Relaxed structures from a DFT study of Al on Cd's site at the I2 stacking fault on (0001) in CdS (P63mc)

They can include metastable forms and reference structures, such as a clean host or a free molecule. Learned potentials proposed many of the starting structures, and made any amorphous part.

A guest at one site (AlCd95S96, charge +1), relaxed in r2SCAN:
192
Lattice="12.4917 -7.2121 0 0 14.4242 0 -2.082 -1.202 27.0713" pbc="T T T"
Cd 10.454 -3.616 0.005
Al 0.001 -0.001 -0.001
Cd 4.137 -0.034 0.006
Cd 2.041 3.599 0.006
Cd 6.233 3.596 -0.002
Cd 10.396 3.645 0.006
Cd 8.358 7.178 0.005
Cd 2.099 10.858 0.007
S -0.002 -0.001 2.294
S 6.248 -3.61 2.537
S 10.417 -3.607 2.537
S 4.158 -0.008 2.537
S 8.326 -0.001 2.525
S 2.073 3.605 2.538
S 6.241 3.603 2.538
S 10.404 3.612 2.538
S -0.001 7.215 2.538
S 4.162 7.211 2.525
S 8.331 7.203 2.537
S 2.084 10.824 2.538
Cd 10.404 -6.009 3.34
Cd 2.083 1.202 3.34
Cd -0.002 12.015 3.341
Cd 4.174 -2.412 3.394
Cd 8.324 -2.401 3.38
Cd 6.249 1.2 3.381
Cd 10.404 1.196 3.381
Cd -0.001 4.82 3.394
Cd 4.164 4.812 3.382
Cd 8.314 4.8 3.395
Cd 2.084 8.409 3.382
Cd 6.239 8.412 3.381
S 10.427 -6.022 5.874
S 4.162 -2.404 5.927
S 8.327 -2.405 5.92
S 2.059 1.191 5.874
S 6.24 1.2 5.92
S 10.407 1.205 5.92
S -0.003 4.809 5.927
S 4.158 4.807 5.921
S 8.324 4.808 5.928
S 2.079 8.417 5.92
S 6.245 8.413 5.92
S -0.003 12.043 5.875
Cd 6.246 -3.608 6.77
Cd 10.407 -3.618 6.752
Cd -0.003 0.001 6.784
Cd 4.15 0.006 6.753
Cd 8.325 0 6.77
Cd 2.078 3.594 6.753
Cd 6.239 3.604 6.77
Cd 10.417 3.612 6.752
Cd -0.003 7.216 6.77
Cd 4.161 7.213 6.77
Cd 8.335 7.219 6.753
Cd 2.069 10.825 6.753
S 6.245 -3.605 9.312
S 10.407 -3.61 9.296
S -0.002 0.002 9.314
S 4.156 0.004 9.297
S 8.325 0.002 9.312
S 2.079 3.601 9.297
S 6.243 3.607 9.311
S 10.413 3.61 9.296
S -0.002 7.215 9.312
S 4.162 7.213 9.312
S 8.33 7.217 9.297
S 2.075 10.823 9.297
Cd 4.159 -2.401 10.14
Cd 8.33 -2.404 10.147
Cd 6.239 1.201 10.147
Cd 10.407 1.207 10.148
Cd -0.003 4.807 10.139
Cd 4.157 4.807 10.147
Cd 8.329 4.812 10.138
Cd 2.081 8.42 10.147
Cd 6.246 8.414 10.149
Cd 10.404 -6.007 10.152
Cd 2.083 1.205 10.155
Cd -0.003 12.019 10.153
S 10.409 -6.008 12.698
S 4.164 -2.404 12.69
S 8.33 -2.401 12.696
S 2.081 1.204 12.701
S 6.24 1.202 12.695
S 10.409 1.206 12.697
S -0.002 4.813 12.689
S 4.159 4.807 12.696
S 8.326 4.81 12.688
S 2.084 8.419 12.696
S 6.246 8.415 12.698
S -0.001 12.023 12.698
Cd 8.327 -4.804 13.533
Cd 2.085 -1.203 13.531
Cd 6.246 -1.202 13.533
Cd 10.411 -1.198 13.538
Cd -0.002 2.411 13.53
Cd 4.163 2.406 13.542
Cd 8.323 2.407 13.528
Cd 2.079 6.014 13.533
Cd 6.243 6.008 13.529
Cd 10.406 6.011 13.532
Cd 0.001 9.618 13.533
Cd 4.165 9.619 13.539
S 8.33 -4.803 16.086
S 2.085 -1.204 16.085
S 6.247 -1.201 16.088
S 10.411 -1.2 16.093
S -0.001 2.41 16.084
S 4.165 2.406 16.096
S 8.324 2.406 16.082
S 2.082 6.013 16.088
S 6.244 6.008 16.083
S 10.409 6.012 16.086
S 0.004 9.618 16.086
S 4.164 9.619 16.094
Cd 6.249 -3.604 16.924
Cd 10.411 -3.605 16.928
Cd 0.005 0.004 16.905
Cd 4.164 -0.001 16.922
Cd 8.327 0.004 16.921
Cd 2.08 3.609 16.921
Cd 6.248 3.609 16.929
Cd 10.409 3.603 16.908
Cd 0.002 7.217 16.923
Cd 4.166 7.212 16.921
Cd 8.323 7.216 16.908
Cd 2.082 10.821 16.93
S 6.255 -3.605 19.482
S 10.412 -3.609 19.488
S 0.008 0.005 19.464
S 4.162 -0.005 19.48
S 8.327 0.008 19.48
S 2.077 3.607 19.48
S 6.252 3.609 19.489
S 10.411 3.6 19.466
S 0.005 7.22 19.482
S 4.17 7.207 19.48
S 8.324 7.216 19.466
S 2.08 10.822 19.489
Cd 10.413 6.011 20.244
Cd 8.331 -4.814 20.312
Cd 2.078 -1.197 20.313
Cd 6.248 -1.2 20.303
Cd 10.412 -1.197 20.288
Cd 0.002 2.398 20.312
Cd 4.163 2.403 20.287
Cd 8.336 2.408 20.314
Cd 2.084 6.011 20.303
Cd 6.254 6.014 20.313
Cd -0.004 9.621 20.313
Cd 4.169 9.615 20.289
S 10.413 -1.2 22.849
S 4.165 2.403 22.848
S 10.413 6.01 22.813
S 4.168 9.615 22.849
S 8.33 -4.83 22.881
S 2.065 -1.189 22.881
S 6.249 -1.202 22.864
S 0.004 2.381 22.88
S 8.351 2.414 22.882
S 2.085 6.01 22.865
S 6.268 6.022 22.881
S -0.018 9.627 22.882
Cd 6.246 -3.608 23.68
Cd 10.414 -3.601 23.657
Cd -0.03 -0.019 23.688
Cd 4.167 0.004 23.681
Cd 8.334 -0.002 23.681
Cd 2.088 3.604 23.68
Cd 6.245 3.603 23.658
Cd 10.413 3.645 23.689
Cd 0 7.211 23.681
Cd 4.167 7.216 23.681
Cd 8.363 7.194 23.685
Cd 2.089 10.816 23.657
S 6.283 -3.636 26.237
S 10.411 -3.593 26.213
S 4.123 -0.017 26.237
S 8.337 0.043 26.237
S 2.049 3.576 26.237
S 6.235 3.597 26.214
S 4.208 7.195 26.237
S -0.006 7.256 26.237
S 2.096 10.81 26.214
S -0.204 -0.119 26.313
S 10.411 3.842 26.313
S 8.535 7.092 26.311
Cd 6.247 -1.204 27.048
Cd 2.084 6.009 27.048
Cd 4.18 -4.817 27.068
Cd -2.08 6.025 27.068
